Relaxed structures from a DFT study of a neutral Sn atom on Si's site in clean Si(001)-2×1, strained by −1.5% in its plane

They can include metastable forms and reference structures, such as a clean host or a free molecule. Learned potentials proposed many of the starting structures, and made any amorphous part.

A slab (H32Si223Sn), relaxed in r2SCAN+rVV10 with the first 64 atoms held:
256
Lattice="15.1441 0 0 0 15.1441 0 0 0 32.5" pbc="T T F"
H 1.122 1.893 6
H 2.664 1.893 6
H 4.908 1.893 6
H 6.45 1.893 6
H 8.694 1.893 6
H 10.236 1.893 6
H 12.48 1.893 6
H 14.022 1.893 6
H 1.122 5.679 6
H 2.664 5.679 6
H 4.908 5.679 6
H 6.45 5.679 6
H 8.694 5.679 6
H 10.236 5.679 6
H 12.48 5.679 6
H 14.022 5.679 6
H 1.122 9.465 6
H 2.664 9.465 6
H 4.908 9.465 6
H 6.45 9.465 6
H 8.694 9.465 6
H 10.236 9.465 6
H 12.48 9.465 6
H 14.022 9.465 6
H 1.122 13.251 6
H 2.664 13.251 6
H 4.908 13.251 6
H 6.45 13.251 6
H 8.694 13.251 6
H 10.236 13.251 6
H 12.48 13.251 6
H 14.022 13.251 6
Si 0 1.893 6.98
Si 3.786 1.893 6.98
Si 7.572 1.893 6.98
Si 11.358 1.893 6.98
Si 0 5.679 6.98
Si 3.786 5.679 6.98
Si 7.572 5.679 6.98
Si 11.358 5.679 6.98
Si 0 9.465 6.98
Si 3.786 9.465 6.98
Si 7.572 9.465 6.98
Si 11.358 9.465 6.98
Si 0 13.251 6.98
Si 3.786 13.251 6.98
Si 7.572 13.251 6.98
Si 11.358 13.251 6.98
Si 0 0 8.354
Si 3.786 0 8.354
Si 7.572 0 8.354
Si 11.358 0 8.354
Si 0 3.786 8.354
Si 3.786 3.786 8.354
Si 7.572 3.786 8.354
Si 11.358 3.786 8.354
Si 0 7.572 8.354
Si 3.786 7.572 8.354
Si 7.572 7.572 8.354
Si 11.358 7.572 8.354
Si 0 11.358 8.354
Si 3.786 11.358 8.354
Si 7.572 11.358 8.354
Si 11.358 11.358 8.354
Si 1.893 0 9.723
Si 5.679 0 9.729
Si 9.465 0 9.723
Si 13.251 0 9.725
Si 1.893 3.785 9.723
Si 5.679 3.786 9.73
Si 9.465 3.786 9.723
Si 13.251 3.785 9.73
Si 1.893 7.572 9.723
Si 5.679 7.572 9.73
Si 9.465 7.572 9.723
Si 13.251 7.572 9.729
Si 1.893 11.359 9.723
Si 5.679 11.358 9.73
Si 9.465 11.359 9.723
Si 13.251 11.359 9.73
Si 1.894 1.892 11.094
Si 5.679 1.892 11.106
Si 9.465 1.892 11.094
Si 13.251 1.889 11.102
Si 1.893 5.679 11.093
Si 5.679 5.679 11.106
Si 9.465 5.679 11.093
Si 13.251 5.679 11.106
Si 1.893 9.465 11.093
Si 5.679 9.465 11.106
Si 9.465 9.465 11.093
Si 13.251 9.465 11.106
Si 1.894 13.252 11.094
Si 5.679 13.252 11.106
Si 9.465 13.252 11.094
Si 13.251 13.255 11.102
Si 0.005 1.887 12.47
Si 3.779 1.891 12.475
Si 7.579 1.891 12.475
Si 11.353 1.888 12.471
Si 0.007 5.678 12.473
Si 3.779 5.679 12.474
Si 7.58 5.678 12.474
Si 11.351 5.679 12.474
Si 0.007 9.465 12.473
Si 3.778 9.466 12.474
Si 7.58 9.465 12.474
Si 11.351 9.466 12.474
Si 0.005 13.256 12.47
Si 3.779 13.253 12.475
Si 7.579 13.252 12.475
Si 11.353 13.256 12.471
Si 0.003 3.779 13.841
Si 3.77 3.785 13.847
Si 7.58 3.784 13.848
Si 11.347 3.781 13.841
Si 0.017 7.572 13.848
Si 3.777 7.572 13.848
Si 7.59 7.572 13.848
Si 11.35 7.572 13.849
Si 0.002 11.364 13.841
Si 3.77 11.36 13.847
Si 7.58 11.359 13.848
Si 11.347 11.364 13.841
Si 0.019 0 13.853
Si 3.779 0 13.853
Si 7.588 0 13.853
Si 11.348 0 13.853
Si 5.684 0 15.205
Si 13.257 0 15.2
Si 1.88 3.775 15.235
Si 5.674 3.785 15.199
Si 9.467 3.776 15.236
Si 13.246 3.785 15.198
Si 1.898 7.572 15.248
Si 5.684 7.572 15.196
Si 9.47 7.572 15.248
Si 13.257 7.572 15.199
Si 1.88 11.369 15.235
Si 5.674 11.359 15.199
Si 9.467 11.369 15.236
Si 13.246 11.358 15.198
Si 1.901 0 15.256
Si 9.467 0 15.256
Si 1.898 1.895 16.639
Si 5.679 1.895 16.569
Si 9.461 1.895 16.639
Si 13.252 1.894 16.564
Si 1.88 5.663 16.615
Si 5.679 5.68 16.561
Si 9.477 5.664 16.616
Si 13.252 5.679 16.564
Si 1.88 9.481 16.615
Si 5.679 9.464 16.561
Si 9.477 9.48 16.616
Si 13.251 9.465 16.564
Si 1.897 13.249 16.639
Si 5.679 13.249 16.569
Si 9.461 13.249 16.639
Si 13.252 13.25 16.564
Si 3.804 5.654 17.948
Si 7.553 5.658 17.95
Si 3.804 9.489 17.948
Si 7.553 9.487 17.95
Si 3.827 1.897 17.985
Si 7.532 1.896 17.986
Si 11.394 1.896 17.973
Si 15.11 1.895 17.974
Si 11.395 5.678 17.973
Si 15.107 5.681 17.975
Si 11.395 9.465 17.974
Si 15.107 9.464 17.975
Si 3.827 13.247 17.985
Si 7.532 13.249 17.985
Si 11.394 13.248 17.973
Si 15.109 13.25 17.973
Si 11.387 -0.001 19.341
Si 15.069 0 19.345
Si 15.114 3.789 19.349
Si 3.693 7.572 19.253
Si 7.602 7.572 19.264
Si 15.113 11.357 19.349
Si 3.826 0 19.357
Si 7.487 0 19.361
Si 3.871 3.79 19.366
Si 7.537 3.79 19.364
Si 11.44 3.788 19.35
Si 11.401 7.571 19.352
Si 15.047 7.572 19.356
Si 3.872 11.354 19.366
Si 7.537 11.355 19.364
Si 11.44 11.356 19.35
Si 1.869 0.001 20.611
Si 9.439 -0.001 20.61
Si 1.92 3.789 20.616
Si 9.495 3.788 20.614
Si 1.834 7.573 20.623
Si 9.463 7.571 20.619
Si 1.92 11.358 20.616
Si 9.495 11.356 20.615
Si 13.221 0 20.816
Si 13.283 3.788 20.831
Si 13.216 7.571 20.834
Si 13.283 11.357 20.831
Si 5.649 0 20.855
Si 5.711 3.761 20.863
Sn 5.635 7.572 20.887
Si 5.711 11.384 20.863
Si 1.894 1.894 21.963
Si 9.471 1.892 21.961
Si 1.9 5.676 21.978
Si 9.454 5.675 21.975
Si 1.9 9.471 21.976
Si 9.454 9.467 21.973
Si 1.895 13.253 21.964
Si 9.471 13.251 21.964
Si 13.253 1.886 22.231
Si 13.247 5.679 22.247
Si 13.247 9.464 22.246
Si 13.253 13.258 22.232
Si 5.68 1.879 22.273
Si 5.681 13.266 22.274
Si 5.678 5.535 22.41
Si 5.678 9.61 22.409
Si 0.093 1.773 23.502
Si 7.691 1.787 23.527
Si 3.674 2.007 23.531
Si 11.272 1.999 23.505
Si 11.258 5.564 23.519
Si 0.094 5.788 23.516
Si 0.094 9.354 23.515
Si 11.258 9.579 23.517
Si 3.675 13.136 23.534
Si 11.273 13.144 23.507
Si 0.093 13.371 23.502
Si 7.69 13.359 23.53
Si 3.648 5.529 23.591
Si 7.701 5.759 23.583
Si 7.701 9.388 23.581
Si 3.647 9.614 23.589
Si 2.778 -0.001 24.255
Si 10.377 0 24.255
Si 0.953 3.774 24.273
Si 8.626 3.766 24.303
Si 2.794 7.571 24.294
Si 10.38 7.572 24.276
Si 0.953 11.369 24.272
Si 8.628 11.381 24.303
Si 0.567 0 25.01
Si 8.17 0.002 25.019
Si 10.842 3.77 25.023
Si 0.573 7.572 25.006
Si 8.173 7.574 25.044
Si 10.844 11.372 25.024
Si 3.143 3.75 25.068
Si 3.142 11.391 25.068

A slab (H32Si223Sn), relaxed in r2SCAN+rVV10 with the first 64 atoms held:
256
Lattice="15.1441 0 0 0 15.1441 0 0 0 32.5" pbc="T T F"
H 1.122 1.893 6
H 2.664 1.893 6
H 4.908 1.893 6
H 6.45 1.893 6
H 8.694 1.893 6
H 10.236 1.893 6
H 12.48 1.893 6
H 14.022 1.893 6
H 1.122 5.679 6
H 2.664 5.679 6
H 4.908 5.679 6
H 6.45 5.679 6
H 8.694 5.679 6
H 10.236 5.679 6
H 12.48 5.679 6
H 14.022 5.679 6
H 1.122 9.465 6
H 2.664 9.465 6
H 4.908 9.465 6
H 6.45 9.465 6
H 8.694 9.465 6
H 10.236 9.465 6
H 12.48 9.465 6
H 14.022 9.465 6
H 1.122 13.251 6
H 2.664 13.251 6
H 4.908 13.251 6
H 6.45 13.251 6
H 8.694 13.251 6
H 10.236 13.251 6
H 12.48 13.251 6
H 14.022 13.251 6
Si 0 1.893 6.98
Si 3.786 1.893 6.98
Si 7.572 1.893 6.98
Si 11.358 1.893 6.98
Si 0 5.679 6.98
Si 3.786 5.679 6.98
Si 7.572 5.679 6.98
Si 11.358 5.679 6.98
Si 0 9.465 6.98
Si 3.786 9.465 6.98
Si 7.572 9.465 6.98
Si 11.358 9.465 6.98
Si 0 13.251 6.98
Si 3.786 13.251 6.98
Si 7.572 13.251 6.98
Si 11.358 13.251 6.98
Si 0 0 8.354
Si 3.786 0 8.354
Si 7.572 0 8.354
Si 11.358 0 8.354
Si 0 3.786 8.354
Si 3.786 3.786 8.354
Si 7.572 3.786 8.354
Si 11.358 3.786 8.354
Si 0 7.572 8.354
Si 3.786 7.572 8.354
Si 7.572 7.572 8.354
Si 11.358 7.572 8.354
Si 0 11.358 8.354
Si 3.786 11.358 8.354
Si 7.572 11.358 8.354
Si 11.358 11.358 8.354
Si 1.894 0 9.717
Si 5.68 0 9.731
Si 9.465 0 9.722
Si 13.251 0 9.73
Si 1.893 3.785 9.722
Si 5.679 3.786 9.73
Si 9.465 3.786 9.723
Si 13.251 3.785 9.73
Si 1.893 7.572 9.721
Si 5.679 7.572 9.73
Si 9.465 7.572 9.723
Si 13.251 7.572 9.73
Si 1.893 11.359 9.722
Si 5.679 11.359 9.73
Si 9.465 11.358 9.723
Si 13.251 11.359 9.73
Si 1.894 1.889 11.088
Si 5.68 1.893 11.108
Si 9.465 1.892 11.093
Si 13.25 1.892 11.108
Si 1.893 5.679 11.09
Si 5.679 5.679 11.107
Si 9.465 5.679 11.093
Si 13.251 5.679 11.107
Si 1.893 9.465 11.091
Si 5.679 9.465 11.107
Si 9.465 9.465 11.093
Si 13.251 9.466 11.107
Si 1.894 13.255 11.088
Si 5.68 13.252 11.108
Si 9.465 13.252 11.093
Si 13.25 13.252 11.108
Si 0.011 1.887 12.47
Si 3.775 1.889 12.471
Si 7.581 1.892 12.476
Si 11.348 1.892 12.476
Si 0.01 5.678 12.472
Si 3.776 5.68 12.472
Si 7.58 5.679 12.474
Si 11.35 5.679 12.474
Si 0.009 9.465 12.472
Si 3.776 9.465 12.472
Si 7.58 9.465 12.474
Si 11.35 9.466 12.474
Si 0.012 13.257 12.47
Si 3.775 13.255 12.471
Si 7.581 13.252 12.476
Si 11.348 13.252 12.476
Si 0.026 3.779 13.839
Si 3.77 3.783 13.841
Si 7.591 3.786 13.849
Si 11.348 3.786 13.849
Si 0.012 7.572 13.847
Si 3.768 7.573 13.847
Si 7.58 7.572 13.849
Si 11.342 7.573 13.847
Si 0.025 11.364 13.839
Si 3.77 11.362 13.841
Si 7.59 11.358 13.849
Si 11.348 11.359 13.849
Si 0.007 0 13.853
Si 3.768 0 13.852
Si 7.581 0 13.853
Si 11.338 0 13.852
Si 5.673 0 15.202
Si 13.243 0 15.202
Si 5.676 3.779 15.183
Si 13.266 3.773 15.181
Si 5.673 7.572 15.196
Si 9.461 7.572 15.248
Si 13.249 7.572 15.193
Si 5.676 11.365 15.184
Si 13.266 11.371 15.181
Si 1.887 0 15.254
Si 9.459 0 15.256
Si 1.898 3.785 15.251
Si 9.47 3.789 15.255
Si 1.889 7.572 15.251
Si 1.898 11.359 15.251
Si 9.47 11.355 15.255
Si 5.669 5.667 16.545
Si 13.269 5.663 16.537
Si 5.669 9.477 16.546
Si 13.269 9.481 16.537
Si 1.89 1.895 16.639
Si 5.675 1.897 16.562
Si 9.462 1.896 16.641
Si 13.247 1.894 16.565
Si 1.896 5.679 16.638
Si 9.467 5.685 16.64
Si 1.896 9.465 16.638
Si 9.467 9.459 16.64
Si 5.675 13.247 16.561
Si 9.462 13.248 16.641
Si 13.247 13.25 16.565
Si 1.89 13.25 16.639
Si 11.423 5.659 17.946
Si 11.423 9.484 17.946
Si 3.822 1.894 17.977
Si 7.528 1.902 17.976
Si 11.392 1.895 17.981
Si 15.102 1.895 17.976
Si 3.827 5.68 17.976
Si 7.517 5.666 17.957
Si 15.107 5.679 17.973
Si 3.827 9.464 17.976
Si 7.518 9.478 17.958
Si 15.107 9.467 17.973
Si 7.528 13.243 17.975
Si 11.392 13.248 17.981
Si 3.822 13.25 17.976
Si 15.102 13.25 17.976
Si 7.517 0 19.336
Si 15.101 0.001 19.349
Si 7.42 7.572 19.288
Si 11.61 7.571 19.256
Si 3.862 0 19.352
Si 11.427 -0.001 19.355
Si 3.82 3.788 19.351
Si 7.486 3.793 19.36
Si 11.39 3.791 19.357
Si 15.058 3.79 19.351
Si 3.867 7.572 19.356
Si 15.136 7.573 19.351
Si 3.82 11.357 19.351
Si 7.486 11.352 19.36
Si 11.391 11.351 19.357
Si 15.058 11.356 19.351
Si 1.913 0.001 20.606
Si 1.863 3.787 20.606
Si 9.435 3.755 20.619
Si 1.931 7.573 20.608
Sn 9.541 7.568 20.646
Si 1.863 11.36 20.606
Si 9.436 11.384 20.618
Si 9.462 15.141 20.594
Si 5.702 0 20.837
Si 13.272 0.001 20.835
Si 5.645 3.787 20.844
Si 13.219 3.787 20.84
Si 13.332 7.573 20.849
Si 5.645 11.357 20.843
Si 13.219 11.358 20.841
Si 5.684 7.573 20.857
Si 9.444 1.863 21.947
Si 9.445 13.275 21.947
Si 1.886 1.895 21.958
Si 1.894 5.68 21.958
Si 1.895 9.467 21.957
Si 1.886 13.253 21.959
Si 9.466 5.517 22.122
Si 9.466 9.619 22.12
Si 13.242 1.893 22.25
Si 5.678 1.893 22.253
Si 5.686 5.673 22.271
Si 13.253 5.676 22.263
Si 5.686 9.472 22.27
Si 13.253 9.469 22.263
Si 5.678 13.252 22.253
Si 13.242 13.252 22.251
Si 3.679 1.781 23.511
Si 11.231 1.793 23.483
Si 0.094 2.004 23.512
Si 7.669 2.016 23.521
Si 0.108 5.563 23.517
Si 3.681 5.79 23.516
Si 3.681 9.356 23.516
Si 0.109 9.578 23.516
Si 0.093 13.137 23.513
Si 7.669 13.129 23.519
Si 3.679 13.365 23.511
Si 11.232 13.358 23.485
Si 7.641 5.539 23.608
Si 11.308 5.775 23.621
Si 11.306 9.376 23.619
Si 7.641 9.606 23.608
Si 8.552 0.001 24.237
Si 2.789 3.785 24.257
Si 10.373 3.793 24.31
Si 0.994 7.57 24.258
Si 8.536 7.573 24.294
Si 2.79 11.361 24.258
Si 10.371 11.359 24.309
Si 0.985 15.142 24.252
Si 3.197 0.001 25.009
Si 10.763 0.004 24.986
Si 0.577 3.781 25.015
Si 3.204 7.573 25.012
Si 10.748 7.576 25.042
Si 0.577 11.359 25.014
Si 8.139 3.743 25.099
Si 8.138 11.403 25.099

A slab (H32Si223Sn), relaxed in r2SCAN+rVV10 with the first 64 atoms held:
256
Lattice="15.1441 0 0 0 15.1441 0 0 0 32.5" pbc="T T F"
H 1.122 1.893 6
H 2.664 1.893 6
H 4.908 1.893 6
H 6.45 1.893 6
H 8.694 1.893 6
H 10.236 1.893 6
H 12.48 1.893 6
H 14.022 1.893 6
H 1.122 5.679 6
H 2.664 5.679 6
H 4.908 5.679 6
H 6.45 5.679 6
H 8.694 5.679 6
H 10.236 5.679 6
H 12.48 5.679 6
H 14.022 5.679 6
H 1.122 9.465 6
H 2.664 9.465 6
H 4.908 9.465 6
H 6.45 9.465 6
H 8.694 9.465 6
H 10.236 9.465 6
H 12.48 9.465 6
H 14.022 9.465 6
H 1.122 13.251 6
H 2.664 13.251 6
H 4.908 13.251 6
H 6.45 13.251 6
H 8.694 13.251 6
H 10.236 13.251 6
H 12.48 13.251 6
H 14.022 13.251 6
Si 0 1.893 6.98
Si 3.786 1.893 6.98
Si 7.572 1.893 6.98
Si 11.358 1.893 6.98
Si 0 5.679 6.98
Si 3.786 5.679 6.98
Si 7.572 5.679 6.98
Si 11.358 5.679 6.98
Si 0 9.465 6.98
Si 3.786 9.465 6.98
Si 7.572 9.465 6.98
Si 11.358 9.465 6.98
Si 0 13.251 6.98
Si 3.786 13.251 6.98
Si 7.572 13.251 6.98
Si 11.358 13.251 6.98
Si 0 0 8.354
Si 3.786 0 8.354
Si 7.572 0 8.354
Si 11.358 0 8.354
Si 0 3.786 8.354
Si 3.786 3.786 8.354
Si 7.572 3.786 8.354
Si 11.358 3.786 8.354
Si 0 7.572 8.354
Si 3.786 7.572 8.354
Si 7.572 7.572 8.354
Si 11.358 7.572 8.354
Si 0 11.358 8.354
Si 3.786 11.358 8.354
Si 7.572 11.358 8.354
Si 11.358 11.358 8.354
Si 1.892 0 9.717
Si 5.679 0 9.73
Si 9.465 0 9.722
Si 13.251 0 9.731
Si 1.893 3.785 9.722
Si 5.679 3.785 9.73
Si 9.465 3.786 9.723
Si 13.251 3.785 9.73
Si 1.893 7.572 9.721
Si 5.679 7.572 9.73
Si 9.465 7.572 9.723
Si 13.251 7.572 9.73
Si 1.893 11.359 9.722
Si 5.679 11.359 9.73
Si 9.465 11.358 9.723
Si 13.251 11.359 9.73
Si 1.892 1.889 11.088
Si 5.68 1.892 11.108
Si 9.465 1.892 11.093
Si 13.251 1.893 11.108
Si 1.893 5.679 11.091
Si 5.679 5.679 11.107
Si 9.465 5.679 11.093
Si 13.251 5.679 11.107
Si 1.893 9.465 11.09
Si 5.679 9.465 11.107
Si 9.465 9.465 11.093
Si 13.251 9.465 11.107
Si 1.892 13.255 11.088
Si 5.68 13.252 11.108
Si 9.465 13.252 11.093
Si 13.25 13.252 11.108
Si 0.011 1.889 12.471
Si 3.774 1.888 12.47
Si 7.582 1.892 12.475
Si 11.349 1.892 12.476
Si 0.01 5.679 12.472
Si 3.777 5.679 12.472
Si 7.58 5.678 12.474
Si 11.35 5.679 12.474
Si 0.01 9.465 12.472
Si 3.776 9.466 12.472
Si 7.58 9.465 12.474
Si 11.35 9.466 12.474
Si 0.011 13.255 12.471
Si 3.775 13.257 12.47
Si 7.582 13.252 12.475
Si 11.349 13.252 12.476
Si 0.016 3.782 13.841
Si 3.76 3.78 13.839
Si 7.582 3.785 13.849
Si 11.34 3.786 13.849
Si 0.018 7.572 13.847
Si 3.775 7.573 13.847
Si 7.588 7.572 13.847
Si 11.35 7.573 13.849
Si 0.015 11.361 13.841
Si 3.761 11.365 13.839
Si 7.582 11.358 13.849
Si 11.34 11.358 13.849
Si 0.018 0 13.852
Si 3.778 0 13.853
Si 7.592 0 13.852
Si 11.35 0 13.853
Si 5.687 0 15.202
Si 13.257 0 15.202
Si 5.664 3.773 15.181
Si 13.254 3.779 15.184
Si 5.682 7.572 15.193
Si 9.469 7.572 15.248
Si 13.258 7.572 15.196
Si 5.664 11.371 15.181
Si 13.254 11.365 15.184
Si 1.899 0 15.254
Si 9.472 0 15.256
Si 1.888 3.786 15.251
Si 9.46 3.789 15.255
Si 1.897 7.572 15.251
Si 1.888 11.359 15.251
Si 9.46 11.355 15.255
Si 5.662 5.663 16.537
Si 13.261 5.667 16.546
Si 5.662 9.481 16.537
Si 13.261 9.477 16.546
Si 1.896 1.894 16.639
Si 5.683 1.894 16.564
Si 9.468 1.896 16.641
Si 13.256 1.897 16.561
Si 1.89 5.679 16.638
Si 9.464 5.685 16.64
Si 1.89 9.465 16.638
Si 9.464 9.459 16.64
Si 1.896 13.25 16.639
Si 5.683 13.25 16.564
Si 9.468 13.248 16.64
Si 13.255 13.247 16.561
Si 7.508 5.66 17.946
Si 7.508 9.485 17.946
Si 3.828 1.895 17.976
Si 7.539 1.896 17.98
Si 11.402 1.901 17.975
Si 15.108 1.894 17.977
Si 3.823 5.678 17.973
Si 11.413 5.666 17.957
Si 15.103 5.68 17.976
Si 3.823 9.466 17.973
Si 11.413 9.478 17.958
Si 15.103 9.465 17.976
Si 3.828 13.249 17.976
Si 7.539 13.249 17.98
Si 11.402 13.242 17.975
Si 15.108 13.251 17.976
Si 3.829 0 19.348
Si 11.414 -0.001 19.335
Si 7.32 7.572 19.256
Si 11.509 7.571 19.29
Si 7.504 0 19.354
Si 15.068 0 19.351
Si 3.871 3.789 19.351
Si 7.54 3.792 19.357
Si 11.444 3.793 19.36
Si 15.11 3.788 19.351
Si 3.794 7.572 19.35
Si 15.064 7.572 19.356
Si 3.872 11.355 19.351
Si 7.54 11.352 19.357
Si 11.444 11.351 19.36
Si 15.11 11.357 19.352
Si 1.874 0.001 20.606
Si 9.468 -0.001 20.592
Si 1.923 3.787 20.606
Si 9.495 3.756 20.618
Si 1.855 7.573 20.608
Sn 9.388 7.571 20.647
Si 1.923 11.359 20.606
Si 9.495 11.386 20.619
Si 5.658 0 20.834
Si 13.228 0 20.837
Si 5.711 3.787 20.84
Si 13.285 3.787 20.844
Si 5.598 7.572 20.849
Si 5.711 11.358 20.84
Si 13.285 11.357 20.844
Si 13.246 7.572 20.858
Si 9.486 1.865 21.945
Si 9.485 13.277 21.946
Si 1.899 1.894 21.957
Si 1.891 5.679 21.957
Si 1.892 9.467 21.957
Si 1.9 13.252 21.958
Si 9.464 5.518 22.123
Si 9.464 9.623 22.123
Si 5.688 1.893 22.249
Si 5.688 13.252 22.249
Si 13.253 1.892 22.253
Si 5.677 5.676 22.263
Si 13.245 5.673 22.27
Si 5.678 9.469 22.263
Si 13.245 9.472 22.271
Si 13.252 13.252 22.254
Si 0.108 1.779 23.511
Si 7.699 1.79 23.481
Si 3.692 2.006 23.511
Si 11.261 2.016 23.52
Si 3.678 5.565 23.517
Si 0.106 5.789 23.517
Si 0.106 9.354 23.516
Si 3.677 9.579 23.515
Si 3.693 13.138 23.513
Si 11.26 13.13 23.52
Si 0.108 13.364 23.511
Si 7.699 13.355 23.483
Si 11.291 5.54 23.609
Si 7.622 5.773 23.622
Si 7.622 9.373 23.621
Si 11.29 9.606 23.609
Si 10.374 0.002 24.235
Si 2.803 0 24.252
Si 0.995 3.783 24.259
Si 8.56 3.791 24.306
Si 2.793 7.572 24.26
Si 10.395 7.573 24.295
Si 0.998 11.36 24.257
Si 8.557 11.355 24.31
Si 0.591 0 25.008
Si 8.164 0.002 24.985
Si 3.207 3.782 25.013
Si 0.582 7.572 25.012
Si 8.182 7.573 25.044
Si 3.209 11.36 25.014
Si 10.792 3.743 25.099
Si 10.79 11.403 25.099
